Relaxed structures from a DFT study of a vacancy of Ga next to interstitial H in GaN (P63mc)

They can include metastable forms, forms that only their symmetry keeps from distorting, and reference structures, such as a clean host or a free molecule. Many lattices were held, and may come from another functional. Learned potentials proposed many of the starting structures, and made any amorphous part.

A supercell with the defect (35 Ga, 1 H and 36 N atoms, charge -2), relaxed in r2SCAN:
72
Lattice="-7.9599 2.7574 5.1846 7.9599 -2.7574 5.1846 4.7759 8.2721 5.1846" pbc="T T T"
N 0 1.839 1.957
Ga -1.591 0.922 2.591
Ga 1.619 0.94 2.568
N 4.869 0.845 4.499
N -1.578 0.919 4.549
N 1.551 0.905 4.523
N -3.165 3.668 4.545
N -0.002 3.685 4.542
N 3.167 3.782 4.501
N 6.376 -1.874 4.558
H 2.395 1.393 4.865
Ga 4.78 -0.882 5.176
Ga -3.178 1.845 5.184
Ga 6.313 1.812 5.168
Ga 0.001 1.864 5.2
Ga 4.731 4.541 5.172
Ga -1.593 4.597 5.181
Ga 1.627 4.572 5.176
Ga 3.192 7.328 5.182
N 4.781 -0.93 7.142
N -3.188 1.824 7.126
N -0.013 1.838 7.147
N 6.367 1.836 7.135
N -4.765 4.601 7.11
N -1.587 4.604 7.124
N 1.584 4.603 7.14
N 4.777 4.597 7.138
N 7.96 4.594 7.14
N 3.189 7.348 7.144
N 0 7.358 7.145
N 6.371 7.355 7.149
N 3.161 1.827 7.249
Ga 4.729 0.943 7.732
Ga 3.179 3.628 7.735
Ga -1.599 0.922 7.795
Ga 1.617 0.941 7.78
Ga 7.955 0.927 7.772
Ga -3.185 3.68 7.821
Ga -0.003 3.684 7.787
Ga 6.359 3.669 7.766
Ga 9.551 3.665 7.791
Ga -4.774 6.429 7.823
Ga -1.596 6.431 7.782
Ga 1.593 6.429 7.776
Ga 4.78 6.424 7.777
Ga 7.965 6.435 7.783
Ga 0.003 9.201 7.778
N 0.022 3.683 9.736
N 3.194 3.704 9.73
N 6.369 3.682 9.723
N 9.532 3.696 9.739
N -1.585 6.431 9.732
N 1.597 6.446 9.732
N 4.786 6.448 9.734
N 7.957 6.435 9.735
N -3.16 9.186 9.744
N 0.004 9.192 9.733
N 1.577 0.914 9.759
Ga 3.193 1.847 10.331
Ga -0.01 1.841 10.366
Ga 1.601 4.595 10.369
Ga 4.776 4.599 10.369
Ga 7.956 4.602 10.374
Ga -0.009 7.349 10.37
Ga 3.189 7.355 10.378
Ga 6.384 7.356 10.386
Ga -1.592 10.112 10.377
N 1.584 4.598 12.312
N 4.786 4.597 12.311
N 3.185 7.347 12.331
N 6.361 7.352 12.331
Ga 4.779 6.421 12.981

A supercell with the defect (35 Ga, 1 H and 36 N atoms, charge -2), relaxed in HSE06:
72
Lattice="-7.9599 2.7574 5.1846 7.9599 -2.7574 5.1846 4.7759 8.2721 5.1846" pbc="T T T"
N -0.002 1.84 1.957
Ga -1.592 0.921 2.59
Ga 1.616 0.937 2.563
N 4.889 0.835 4.491
N -1.581 0.918 4.549
N 1.54 0.898 4.519
N -0.002 3.684 4.543
N 3.168 3.806 4.493
N 6.379 -1.876 4.557
N -3.163 3.667 4.552
H 2.383 1.385 4.858
Ga 4.782 -0.884 5.174
Ga -3.179 1.844 5.184
Ga 6.317 1.812 5.167
Ga -0.003 1.863 5.199
Ga 4.732 4.545 5.17
Ga -1.592 4.597 5.182
Ga 1.627 4.576 5.174
Ga 3.192 7.329 5.18
N 4.781 -0.93 7.143
N -3.188 1.822 7.126
N -0.013 1.838 7.146
N 6.367 1.836 7.137
N -4.767 4.6 7.114
N -1.584 4.605 7.124
N 1.585 4.604 7.141
N 4.777 4.597 7.14
N 7.959 4.594 7.14
N 3.189 7.348 7.144
N 0 7.359 7.145
N 6.371 7.352 7.149
N 3.162 1.828 7.278
Ga 4.731 0.942 7.737
Ga 3.179 3.63 7.739
Ga -1.598 0.921 7.794
Ga 1.616 0.94 7.783
Ga 7.955 0.928 7.771
Ga -3.182 3.679 7.819
Ga -0.002 3.684 7.786
Ga 6.359 3.669 7.765
Ga 9.551 3.665 7.79
Ga -4.774 6.431 7.821
Ga -1.595 6.431 7.781
Ga 1.593 6.428 7.774
Ga 4.78 6.423 7.775
Ga 7.965 6.435 7.782
Ga 0.004 9.201 7.777
N 0.027 3.682 9.735
N 3.195 3.705 9.737
N 6.37 3.683 9.724
N 9.53 3.701 9.739
N -1.585 6.432 9.732
N 1.596 6.446 9.732
N 4.784 6.445 9.734
N 7.955 6.436 9.736
N -3.159 9.191 9.743
N 0.004 9.193 9.733
N 1.577 0.913 9.764
Ga 3.193 1.847 10.331
Ga -0.01 1.841 10.365
Ga 1.601 4.595 10.369
Ga 4.776 4.598 10.369
Ga 7.956 4.603 10.373
Ga -0.009 7.349 10.369
Ga 3.188 7.354 10.376
Ga 6.381 7.353 10.385
Ga -1.593 10.113 10.376
N 1.582 4.599 12.312
N 4.789 4.598 12.311
N 3.185 7.346 12.33
N 6.362 7.352 12.331
Ga 4.78 6.421 12.98

A supercell with the defect (35 Ga, 1 H and 36 N atoms, charge -2), relaxed in PBEsol:
72
Lattice="-7.9599 2.7574 5.1846 7.9599 -2.7574 5.1846 4.7759 8.2721 5.1846" pbc="T T T"
N -0.001 1.839 1.957
Ga -1.592 0.921 2.591
Ga 1.618 0.939 2.57
N 4.869 0.844 4.498
N -1.579 0.918 4.548
N 1.554 0.908 4.525
N -3.165 3.668 4.546
N -0.003 3.685 4.542
N 3.166 3.783 4.501
N 6.377 -1.875 4.557
H 2.41 1.403 4.873
Ga 4.78 -0.884 5.175
Ga -3.178 1.844 5.184
Ga 6.313 1.811 5.168
Ga 0.001 1.862 5.199
Ga 4.73 4.541 5.171
Ga -1.593 4.596 5.182
Ga 1.626 4.574 5.176
Ga 3.192 7.327 5.181
N 4.781 -0.93 7.142
N -3.188 1.823 7.126
N -0.013 1.838 7.146
N 6.365 1.835 7.135
N -4.765 4.601 7.112
N -1.587 4.604 7.124
N 1.584 4.602 7.139
N 4.776 4.596 7.138
N 7.959 4.594 7.14
N 3.189 7.347 7.143
N 0 7.358 7.144
N 6.37 7.354 7.149
N 3.161 1.827 7.247
Ga 4.728 0.942 7.734
Ga 3.178 3.628 7.737
Ga -1.599 0.921 7.795
Ga 1.617 0.941 7.781
Ga 7.954 0.927 7.772
Ga -3.183 3.679 7.821
Ga -0.004 3.684 7.787
Ga 6.358 3.669 7.766
Ga 9.551 3.665 7.791
Ga -4.774 6.431 7.822
Ga -1.595 6.431 7.782
Ga 1.593 6.428 7.775
Ga 4.78 6.423 7.776
Ga 7.965 6.435 7.783
Ga 0.003 9.201 7.778
N 0.023 3.682 9.736
N 3.195 3.705 9.731
N 6.369 3.682 9.723
N 9.531 3.697 9.739
N -1.586 6.43 9.732
N 1.596 6.445 9.731
N 4.785 6.448 9.733
N 7.956 6.436 9.735
N -3.159 9.187 9.743
N 0.004 9.192 9.733
N 1.577 0.914 9.759
Ga 3.192 1.847 10.332
Ga -0.011 1.84 10.366
Ga 1.601 4.594 10.369
Ga 4.776 4.6 10.369
Ga 7.955 4.603 10.373
Ga -0.01 7.348 10.37
Ga 3.188 7.354 10.377
Ga 6.382 7.357 10.385
Ga -1.593 10.113 10.377
N 1.583 4.598 12.312
N 4.787 4.597 12.311
N 3.185 7.346 12.33
N 6.361 7.352 12.331
Ga 4.78 6.422 12.981

A supercell with the defect (35 Ga, 1 H and 36 N atoms, charge -2), relaxed in RPBE:
72
Lattice="-7.9599 2.7574 5.1846 7.9599 -2.7574 5.1846 4.7759 8.2721 5.1846" pbc="T T T"
N 0.003 1.838 1.96
Ga -1.59 0.923 2.592
Ga 1.626 0.943 2.576
N 1.581 0.921 4.534
N 4.819 0.872 4.519
N -3.168 3.67 4.537
N -0.003 3.687 4.542
N 3.166 3.727 4.52
N 6.373 -1.869 4.558
N -1.572 0.921 4.55
H 2.429 1.41 4.881
Ga 4.777 -0.874 5.175
Ga -3.175 1.847 5.183
Ga 6.299 1.811 5.167
Ga 0.012 1.865 5.2
Ga 4.723 4.532 5.171
Ga -1.596 4.596 5.181
Ga 1.632 4.565 5.175
Ga 3.191 7.329 5.182
N 4.782 -0.93 7.142
N -3.187 1.829 7.127
N -0.011 1.838 7.147
N 6.365 1.836 7.134
N -4.763 4.602 7.107
N -1.591 4.602 7.126
N 1.583 4.601 7.14
N 4.775 4.597 7.138
N 7.96 4.593 7.141
N 3.189 7.349 7.144
N 0 7.357 7.145
N 3.159 1.827 7.191
N 6.372 7.357 7.151
Ga 4.721 0.946 7.723
Ga 3.177 3.62 7.727
Ga -1.598 0.923 7.794
Ga 1.623 0.944 7.775
Ga 7.953 0.928 7.772
Ga -3.189 3.682 7.831
Ga -0.006 3.684 7.787
Ga 6.358 3.669 7.766
Ga 9.552 3.663 7.79
Ga -4.774 6.425 7.832
Ga -1.597 6.431 7.782
Ga 1.594 6.426 7.776
Ga 4.781 6.424 7.777
Ga 7.966 6.435 7.783
Ga 0.004 9.201 7.779
N 0.013 3.684 9.738
N 3.193 3.703 9.723
N 6.368 3.683 9.724
N 9.534 3.69 9.74
N -1.587 6.43 9.732
N 1.597 6.445 9.733
N 7.959 6.433 9.736
N 4.79 6.453 9.735
N -3.162 9.181 9.745
N 0.006 9.192 9.735
N 1.578 0.914 9.755
Ga 3.192 1.848 10.332
Ga -0.01 1.841 10.367
Ga 1.599 4.593 10.368
Ga 4.774 4.601 10.367
Ga 7.957 4.6 10.374
Ga -0.01 7.347 10.371
Ga 3.19 7.356 10.378
Ga 6.391 7.364 10.386
Ga -1.593 10.112 10.378
N 1.587 4.595 12.313
N 4.782 4.596 12.312
N 3.185 7.348 12.332
N 6.362 7.352 12.333
Ga 4.78 6.422 12.981
